Relaxed crystal structures

Mg4As2Te (Fd-3m), relaxed in r2SCAN+rVV10:
{"group": "Fd-3m", "origin": 2, "cell": {"a": 11.345}, "sites": [["Te", "8a", 0.125, 0.125, 0.125], ["As", "16d", 0.5, 0.5, 0.5], ["Mg", "32e", 0.27, 0.27, 0.27]]}

MgAlAsTe (Pca21), relaxed in r2SCAN+rVV10:
{"group": "Pca2_1", "cell": {"a": 7.293, "b": 8.782, "c": 6.843}, "sites": [["Al", "4a", 0.098, 0.0963, 0], ["Mg", "4a", 0.0709, 0.6508, 0.977], ["As", "4a", 0.0936, 0.1045, 0.3598], ["Te", "4a", 0.0569, 0.6419, 0.3842]]}

MgAl4As4Te (Pca21), relaxed in r2SCAN+rVV10:
{"group": "Pca2_1", "cell": {"a": 7.008, "b": 21.005, "c": 6.644}, "sites": [["Al", "4a", 0.0833, 0.9531, 0], ["Al", "4a", 0.0838, 0.1419, 0], ["Al", "4a", 0.0843, 0.7642, -0.0001], ["Al", "4a", 0.1009, 0.3252, 0.0092], ["Mg", "4a", 0.0721, 0.5639, 0.9794], ["As", "4a", 0.0855, 0.9525, 0.3732], ["As", "4a", 0.0849, 0.1414, 0.3733], ["As", "4a", 0.0856, 0.7635, 0.3726], ["As", "4a", 0.0791, 0.3298, 0.3738], ["Te", "4a", 0.0418, 0.5621, 0.395]]}

MgAl4As4Te (Pmn21), relaxed in r2SCAN+rVV10:
{"group": "Pmn2_1", "cell": {"a": 4.066, "b": 20.917, "c": 5.749}, "sites": [["Al", "2a", 0, 0.9527, 0], ["Al", "2a", 0, 0.1425, 0.0006], ["Al", "2a", 0, 0.7627, -0.0001], ["Al", "2a", 0, 0.3275, 0.0158], ["Mg", "2a", 0, 0.5637, 0.9794], ["As", "2a", 0, 0.0477, 0.7468], ["As", "2a", 0, 0.8579, 0.7472], ["As", "2a", 0, 0.2373, 0.7447], ["As", "2a", 0, 0.6686, 0.7499], ["Te", "2a", 0, 0.4396, 0.7958]]}

MgAl4As4Te (Cmc21), relaxed in r2SCAN+rVV10:
{"group": "Cmc2_1", "cell": {"a": 4.054, "b": 36.251, "c": 6.651}, "sites": [["Al", "4a", 0, 0.4684, -0.0007], ["Al", "4a", 0, 0.063, 0], ["Al", "4a", 0, 0.8734, -0.0032], ["Al", "4a", 0, 0.6549, 0.0123], ["Mg", "4a", 0, 0.2733, 0.9749], ["As", "4a", 0, 0.468, 0.3726], ["As", "4a", 0, 0.0627, 0.373], ["As", "4a", 0, 0.8734, 0.3708], ["As", "4a", 0, 0.658, 0.3768], ["Te", "4a", 0, 0.2753, 0.3889]]}

MgAl3As3Te (P3m1), relaxed in r2SCAN+rVV10:
{"group": "P3m1", "cell": {"a": 4.026, "c": 13.467}, "sites": [["As", "1b", "1/3", "2/3", 0], ["Al", "1c", "2/3", "1/3", 0.0701], ["As", "1c", "2/3", "1/3", 0.2522], ["Al", "1b", "1/3", "2/3", 0.3127], ["As", "1b", "1/3", "2/3", 0.4955], ["Al", "1c", "2/3", "1/3", 0.555], ["Te", "1c", "2/3", "1/3", 0.7472], ["Mg", "1a", 0, 0, 0.8555]]}

MgAl3As3Te (P3m1), relaxed in r2SCAN+rVV10:
{"group": "P3m1", "cell": {"a": 4.078, "c": 13.806}, "sites": [["As", "1b", "1/3", "2/3", 0], ["Al", "1c", "2/3", "1/3", 0.0563], ["As", "1c", "2/3", "1/3", 0.2364], ["Al", "1b", "1/3", "2/3", 0.2921], ["As", "1b", "1/3", "2/3", 0.4723], ["Al", "1c", "2/3", "1/3", 0.5267], ["Te", "1c", "2/3", "1/3", 0.7171], ["Mg", "1b", "1/3", "2/3", 0.8145]]}

MgAl4As4Te (Cmc21), relaxed in r2SCAN+rVV10:
{"group": "Cmc2_1", "cell": {"a": 63.251, "b": 6.984, "c": 6.63}, "sites": [["Al", "8b", 0.2343, 0.8332, 0], ["Al", "8b", 0.2028, 0.3332, 0], ["Al", "8b", 0.1716, 0.8334, 0], ["Al", "8b", 0.14, 0.3341, 0], ["Al", "8b", 0.1088, 0.835, 0], ["Al", "8b", 0.0789, 0.3516, 0.0092], ["Mg", "8b", 0.0422, 0.8239, 0.9787], ["Mg", "4a", 0, 0.341, 0.9939], ["As", "8b", 0.2342, 0.8351, 0.3734], ["As", "8b", 0.2029, 0.3351, 0.3733], ["As", "8b", 0.1714, 0.8349, 0.3734], ["As", "8b", 0.1402, 0.3342, 0.3734], ["As", "8b", 0.1084, 0.8344, 0.3728], ["As", "8b", 0.0775, 0.3274, 0.3741], ["Te", "8b", 0.0412, 0.788, 0.3955], ["Te", "4a", 0, 0.2743, 0.4037]]}

MgAl2GeAs4 (Pmn21), relaxed in r2SCAN+rVV10:
{"group": "Pmn2_1", "cell": {"a": 8.158, "b": 6.955, "c": 6.643}, "sites": [["Al", "4b", 0.2524, 0.3336, 0], ["Mg", "2a", 0, 0.8404, -0.0018], ["Ge", "2a", 0, 0.1763, 0.4998], ["As", "2a", 0, 0.8422, 0.39], ["As", "2a", 0, 0.1909, 0.8664], ["As", "4b", 0.2403, 0.337, 0.3707]]}
